Relaxed structures from a DFT study of NH3 adsorbed on Mo(110) precovered with 8.9 Cl per nm²

They can include metastable forms and reference structures, such as a clean host or a free molecule. Learned potentials proposed many of the starting structures, and made any amorphous part.

A slab (Cl10H3Mo64N), relaxed in rev-vdW-DF2 with the first 32 atoms held:
78
Lattice="10.9074 0 0 -3.6358 10.2836 0 0 0 25" pbc="T T F"
Mo 0 0 6
Mo 2.727 0 6
Mo 5.454 0 6
Mo 8.181 0 6
Mo -0.909 2.571 6
Mo 1.818 2.571 6
Mo 4.545 2.571 6
Mo 7.272 2.571 6
Mo -1.818 5.142 6
Mo 0.909 5.142 6
Mo 3.636 5.142 6
Mo 6.363 5.142 6
Mo -2.727 7.713 6
Mo 0 7.713 6
Mo 2.727 7.713 6
Mo 5.454 7.713 6
Mo 0.909 1.285 8.226
Mo 3.636 1.285 8.226
Mo 6.363 1.285 8.226
Mo 9.089 1.285 8.226
Mo 0 3.856 8.226
Mo 2.727 3.856 8.226
Mo 5.454 3.856 8.226
Mo 8.181 3.856 8.226
Mo -0.909 6.427 8.226
Mo 1.818 6.427 8.226
Mo 4.545 6.427 8.226
Mo 7.272 6.427 8.226
Mo -1.818 8.998 8.226
Mo 0.909 8.998 8.226
Mo 3.636 8.998 8.226
Mo 6.363 8.998 8.226
Mo 0.001 0.016 10.384
Mo 3.621 5.136 10.384
Mo 5.465 7.704 10.397
Mo 2.743 0.006 10.468
Mo 8.19 0 10.495
Mo 1.815 2.573 10.455
Mo 4.544 2.554 10.468
Mo 7.271 2.562 10.487
Mo 9.965 2.585 10.48
Mo 6.376 5.148 10.452
Mo 0.884 5.169 10.48
Mo 9.07 5.155 10.461
Mo 0.008 7.716 10.488
Mo 2.73 7.704 10.496
Mo 8.179 7.698 10.452
Mo 1.827 10.277 10.537
Mo 0.806 1.347 12.582
Mo 5.401 3.779 12.553
Mo 2.635 3.933 12.582
Mo 4.464 6.227 12.587
Mo 7.17 6.499 12.599
Mo 3.755 8.915 12.581
Mo -1.763 9.073 12.553
Mo 6.524 9.141 12.587
Mo 6.379 1.216 12.698
Mo 9.087 1.348 12.723
Mo -0.085 3.917 12.659
Mo 8.145 3.865 12.7
Mo 1.758 6.409 12.723
Mo -0.929 6.459 12.699
Mo 0.98 9.005 12.698
Mo 3.61 1.304 12.833
Cl 5.518 7.667 14.339
Cl 2.136 2.345 14.495
Cl 10.466 0.293 14.633
Cl 5.156 2.385 14.585
Cl 3.21 5.461 14.633
Cl 2.687 9.669 14.642
Cl -0.529 9.77 14.585
Cl 8.229 5.745 14.65
Cl 8.196 2.442 14.79
Cl 0.428 6.886 14.788
N -0.118 3.942 14.965
H -0.903 4.503 15.311
H -0.234 3.001 15.351
H 0.735 4.358 15.35

A slab (Cl10H3Mo64N), relaxed in rev-vdW-DF2 with the first 32 atoms held:
78
Lattice="10.9074 0 0 -3.6358 10.2836 0 0 0 25" pbc="T T F"
Mo 0 0 6
Mo 2.727 0 6
Mo 5.454 0 6
Mo 8.181 0 6
Mo -0.909 2.571 6
Mo 1.818 2.571 6
Mo 4.545 2.571 6
Mo 7.272 2.571 6
Mo -1.818 5.142 6
Mo 0.909 5.142 6
Mo 3.636 5.142 6
Mo 6.363 5.142 6
Mo -2.727 7.713 6
Mo 0 7.713 6
Mo 2.727 7.713 6
Mo 5.454 7.713 6
Mo 0.909 1.285 8.226
Mo 3.636 1.285 8.226
Mo 6.363 1.285 8.226
Mo 9.089 1.285 8.226
Mo 0 3.856 8.226
Mo 2.727 3.856 8.226
Mo 5.454 3.856 8.226
Mo 8.181 3.856 8.226
Mo -0.909 6.427 8.226
Mo 1.818 6.427 8.226
Mo 4.545 6.427 8.226
Mo 7.272 6.427 8.226
Mo -1.818 8.998 8.226
Mo 0.909 8.998 8.226
Mo 3.636 8.998 8.226
Mo 6.363 8.998 8.226
Mo 2.726 0.002 10.448
Mo 1.81 2.567 10.427
Mo 3.627 5.135 10.428
Mo 9.084 5.149 10.449
Mo 5.454 7.704 10.406
Mo 7.269 10.276 10.439
Mo 8.161 0.03 10.503
Mo 4.56 2.561 10.462
Mo 7.258 2.577 10.471
Mo 9.993 2.565 10.465
Mo 0.911 5.149 10.466
Mo 6.373 5.171 10.46
Mo -2.725 7.707 10.483
Mo 0.003 7.723 10.48
Mo 2.722 7.699 10.495
Mo 1.835 10.281 10.463
Mo 3.694 1.206 12.548
Mo 0.897 1.291 12.638
Mo 9.113 1.328 12.607
Mo 2.659 3.827 12.631
Mo 5.422 3.837 12.556
Mo 0.015 3.852 12.639
Mo 8.193 3.882 12.637
Mo -0.91 6.415 12.647
Mo 1.845 6.363 12.64
Mo 3.663 8.988 12.551
Mo 6.35 8.977 12.633
Mo 4.544 6.426 12.665
Mo 7.228 6.456 12.655
Mo -1.789 9.01 12.692
Mo 0.859 9.054 12.675
Mo 6.289 1.367 12.92
Cl 10.344 0.356 14.499
Cl 2.437 1.956 14.521
Cl 8.104 2.315 14.618
Cl 3.165 5.426 14.57
Cl 8.489 5.595 14.581
Cl 0.599 7.187 14.564
Cl 5.883 7.385 14.591
Cl 2.604 9.766 14.638
Cl 5.3 2.941 14.819
N 0.044 3.893 14.935
Cl -1.756 8.981 15.065
H 0.835 3.362 15.317
H -0.814 3.485 15.326
H 0.121 4.852 15.293

A slab (Cl10H3Mo64N), relaxed in rev-vdW-DF2 with the first 32 atoms held:
78
Lattice="10.9074 0 0 -3.6358 10.2836 0 0 0 25" pbc="T T F"
Mo 0 0 6
Mo 2.727 0 6
Mo 5.454 0 6
Mo 8.181 0 6
Mo -0.909 2.571 6
Mo 1.818 2.571 6
Mo 4.545 2.571 6
Mo 7.272 2.571 6
Mo -1.818 5.142 6
Mo 0.909 5.142 6
Mo 3.636 5.142 6
Mo 6.363 5.142 6
Mo -2.727 7.713 6
Mo 0 7.713 6
Mo 2.727 7.713 6
Mo 5.454 7.713 6
Mo 0.909 1.285 8.226
Mo 3.636 1.285 8.226
Mo 6.363 1.285 8.226
Mo 9.089 1.285 8.226
Mo 0 3.856 8.226
Mo 2.727 3.856 8.226
Mo 5.454 3.856 8.226
Mo 8.181 3.856 8.226
Mo -0.909 6.427 8.226
Mo 1.818 6.427 8.226
Mo 4.545 6.427 8.226
Mo 7.272 6.427 8.226
Mo -1.818 8.998 8.226
Mo 0.909 8.998 8.226
Mo 3.636 8.998 8.226
Mo 6.363 8.998 8.226
Mo 8.191 0.006 10.443
Mo -0.898 2.575 10.437
Mo -1.818 5.14 10.448
Mo 0.913 5.152 10.438
Mo 2.727 7.719 10.397
Mo 1.822 2.578 10.464
Mo 4.555 2.565 10.477
Mo 7.258 2.583 10.464
Mo 3.659 5.112 10.499
Mo 6.346 5.142 10.454
Mo -0.002 7.719 10.485
Mo 5.458 7.726 10.49
Mo 8.174 7.704 10.47
Mo -0.909 10.277 10.451
Mo 1.807 10.254 10.46
Mo 7.269 10.278 10.469
Mo 3.609 1.259 12.634
Mo 6.398 1.303 12.556
Mo 9.163 1.319 12.635
Mo 0.013 3.837 12.64
Mo 2.692 3.835 12.599
Mo 8.12 3.956 12.559
Mo -0.93 6.432 12.63
Mo 1.861 6.447 12.634
Mo 4.516 6.438 12.55
Mo 0.965 8.962 12.649
Mo 6.35 9.041 12.636
Mo 0.896 1.294 12.7
Mo 7.313 6.375 12.667
Mo -1.832 9.038 12.655
Mo 3.634 8.988 12.662
Mo 5.525 3.765 12.937
Cl 9.36 3.258 14.535
Cl 1.471 4.8 14.532
Cl 5.017 9.971 14.534
Cl 3.738 2.848 14.561
Cl 2.292 8.032 14.63
Cl 7.583 8.171 14.583
Cl -0.305 9.806 14.559
Cl 5.542 5.654 14.653
Cl 6.522 2.172 14.828
N -0.852 6.473 14.935
Cl 0.812 1.293 15.067
H -0.971 5.529 15.32
H 0.036 6.843 15.288
H -1.597 7.057 15.326

A slab (Cl10H3Mo64N), relaxed in rev-vdW-DF2 with the first 32 atoms held:
78
Lattice="10.9074 0 0 -3.6358 10.2836 0 0 0 25" pbc="T T F"
Mo 0 0 6
Mo 2.727 0 6
Mo 5.454 0 6
Mo 8.181 0 6
Mo -0.909 2.571 6
Mo 1.818 2.571 6
Mo 4.545 2.571 6
Mo 7.272 2.571 6
Mo -1.818 5.142 6
Mo 0.909 5.142 6
Mo 3.636 5.142 6
Mo 6.363 5.142 6
Mo -2.727 7.713 6
Mo 0 7.713 6
Mo 2.727 7.713 6
Mo 5.454 7.713 6
Mo 0.909 1.285 8.226
Mo 3.636 1.285 8.226
Mo 6.363 1.285 8.226
Mo 9.089 1.285 8.226
Mo 0 3.856 8.226
Mo 2.727 3.856 8.226
Mo 5.454 3.856 8.226
Mo 8.181 3.856 8.226
Mo -0.909 6.427 8.226
Mo 1.818 6.427 8.226
Mo 4.545 6.427 8.226
Mo 7.272 6.427 8.226
Mo -1.818 8.998 8.226
Mo 0.909 8.998 8.226
Mo 3.636 8.998 8.226
Mo 6.363 8.998 8.226
Mo -0.893 2.572 10.429
Mo 7.284 2.562 10.445
Mo -1.816 5.141 10.439
Mo 3.62 5.153 10.417
Mo 0.013 7.703 10.396
Mo 1.819 10.282 10.438
Mo 4.548 10.268 10.428
Mo 2.707 0.025 10.503
Mo 10.893 0.009 10.518
Mo 1.817 2.566 10.477
Mo 4.545 2.561 10.491
Mo 6.372 5.145 10.491
Mo 0.926 5.163 10.466
Mo 2.713 7.689 10.466
Mo 5.459 7.715 10.477
Mo 8.15 7.723 10.503
Mo -0.038 3.811 12.5
Mo 3.667 9.049 12.499
Mo 3.658 1.268 12.62
Mo 9.094 1.283 12.624
Mo 5.401 3.894 12.565
Mo 7.295 6.413 12.62
Mo -0.891 6.473 12.646
Mo -1.768 8.965 12.551
Mo 0.871 8.966 12.646
Mo 6.401 1.33 12.659
Mo 8.152 3.808 12.66
Mo 2.767 3.875 12.672
Mo 1.815 6.429 12.66
Mo 4.54 6.382 12.672
Mo 0.861 1.309 12.875
Mo 6.324 9.038 12.874
Cl 4.966 0.26 14.539
Cl 8.682 5.517 14.541
Cl 2.537 2.267 14.598
Cl -0.628 2.487 14.597
Cl 6.529 3.096 14.612
Cl 3.077 5.537 14.623
Cl 5.979 7.133 14.6
Cl 0.509 7.353 14.607
Cl -2.808 9.699 14.644
Cl 4.711 10.044 14.6
H 5.628 9.279 17.256
H 6.495 7.926 17.573
N 6.498 8.943 17.676
H 6.433 9.137 18.678

A slab (Cl10H3Mo64N), relaxed in rev-vdW-DF2 with the first 32 atoms held:
78
Lattice="10.9074 0 0 -3.6358 10.2836 0 0 0 25" pbc="T T F"
Mo 0 0 6
Mo 2.727 0 6
Mo 5.454 0 6
Mo 8.181 0 6
Mo -0.909 2.571 6
Mo 1.818 2.571 6
Mo 4.545 2.571 6
Mo 7.272 2.571 6
Mo -1.818 5.142 6
Mo 0.909 5.142 6
Mo 3.636 5.142 6
Mo 6.363 5.142 6
Mo -2.727 7.713 6
Mo 0 7.713 6
Mo 2.727 7.713 6
Mo 5.454 7.713 6
Mo 0.909 1.285 8.226
Mo 3.636 1.285 8.226
Mo 6.363 1.285 8.226
Mo 9.089 1.285 8.226
Mo 0 3.856 8.226
Mo 2.727 3.856 8.226
Mo 5.454 3.856 8.226
Mo 8.181 3.856 8.226
Mo -0.909 6.427 8.226
Mo 1.818 6.427 8.226
Mo 4.545 6.427 8.226
Mo 7.272 6.427 8.226
Mo -1.818 8.998 8.226
Mo 0.909 8.998 8.226
Mo 3.636 8.998 8.226
Mo 6.363 8.998 8.226
Mo 4.558 2.563 10.427
Mo -1.81 5.136 10.406
Mo 5.423 7.734 10.446
Mo -0.897 10.274 10.427
Mo 5.448 0.005 10.45
Mo 8.148 0.025 10.513
Mo 1.813 2.574 10.459
Mo 7.268 2.576 10.476
Mo 9.971 2.585 10.477
Mo 6.385 5.125 10.453
Mo 0.887 5.163 10.477
Mo 3.637 5.151 10.458
Mo -2.703 7.697 10.453
Mo -0.006 7.715 10.476
Mo 2.692 7.735 10.513
Mo 7.263 10.279 10.458
Mo 0.974 1.23 12.506
Mo 2.801 3.814 12.506
Mo 4.638 6.399 12.531
Mo 6.421 8.92 12.531
Mo 6.213 1.341 12.614
Mo 8.224 3.938 12.637
Mo -0.973 6.357 12.637
Mo 7.194 6.482 12.601
Mo 0.808 9.121 12.614
Mo 3.57 1.332 12.745
Mo 9.066 1.307 12.745
Mo -0.032 3.879 12.669
Mo 1.789 6.443 12.745
Mo 5.371 3.911 12.781
Mo 3.59 9.031 12.811
Mo -1.897 9.057 12.781
Cl 7.657 2.356 14.479
Cl 0.329 7.422 14.478
Cl -0.094 2.037 14.56
Cl 1.684 4.552 14.56
Cl 8.369 5.65 14.58
Cl 3.541 7.136 14.559
Cl 5.36 9.708 14.559
Cl 2.148 10.05 14.616
N 3.291 1.529 14.98
Cl 5.157 4.191 15.137
Cl -2.233 9.166 15.137
H 2.477 2.109 15.215
H 3.121 0.607 15.405
H 4.107 1.989 15.406

A slab (Cl10Mo64), relaxed in rev-vdW-DF2 with the first 32 atoms held:
74
Lattice="10.9074 0 0 -3.6358 10.2836 0 0 0 25" pbc="T T F"
Mo 0 0 6
Mo 2.727 0 6
Mo 5.454 0 6
Mo 8.181 0 6
Mo -0.909 2.571 6
Mo 1.818 2.571 6
Mo 4.545 2.571 6
Mo 7.272 2.571 6
Mo -1.818 5.142 6
Mo 0.909 5.142 6
Mo 3.636 5.142 6
Mo 6.363 5.142 6
Mo -2.727 7.713 6
Mo 0 7.713 6
Mo 2.727 7.713 6
Mo 5.454 7.713 6
Mo 0.909 1.285 8.226
Mo 3.636 1.285 8.226
Mo 6.363 1.285 8.226
Mo 9.089 1.285 8.226
Mo 0 3.856 8.226
Mo 2.727 3.856 8.226
Mo 5.454 3.856 8.226
Mo 8.181 3.856 8.226
Mo -0.909 6.427 8.226
Mo 1.818 6.427 8.226
Mo 4.545 6.427 8.226
Mo 7.272 6.427 8.226
Mo -1.818 8.998 8.226
Mo 0.909 8.998 8.226
Mo 3.636 8.998 8.226
Mo 6.363 8.998 8.226
Mo 4.561 2.558 10.45
Mo -1.815 5.139 10.412
Mo 6.381 5.131 10.449
Mo -2.711 7.699 10.449
Mo -0.891 10.272 10.45
Mo 1.822 10.281 10.412
Mo 8.156 0.025 10.487
Mo 10.902 0.005 10.468
Mo 1.801 2.583 10.452
Mo 7.275 2.569 10.485
Mo 9.966 2.586 10.488
Mo 3.63 5.146 10.468
Mo 0.884 5.167 10.487
Mo 0.003 7.71 10.485
Mo 2.694 7.728 10.487
Mo 5.437 7.725 10.452
Mo 0.986 1.255 12.561
Mo 3.544 1.351 12.61
Mo 2.781 3.794 12.56
Mo 4.622 6.396 12.56
Mo 7.18 6.492 12.611
Mo 6.418 8.936 12.56
Mo 6.269 1.219 12.655
Mo -0.042 3.886 12.662
Mo 5.362 3.922 12.736
Mo 8.211 3.967 12.654
Mo -1.004 6.36 12.654
Mo 3.594 9.028 12.662
Mo -1.91 9.063 12.736
Mo 0.941 9.109 12.654
Mo 9.051 1.313 12.761
Mo 1.779 6.455 12.762
Cl 7.599 2.34 14.47
Cl 0.326 7.482 14.469
Cl 4.713 0.523 14.603
Cl -0.149 2.069 14.556
Cl 1.635 4.593 14.556
Cl 8.349 5.665 14.605
Cl 3.487 7.21 14.556
Cl 5.272 9.733 14.556
Cl 5.038 4.144 15.063
Cl -2.228 9.294 15.064
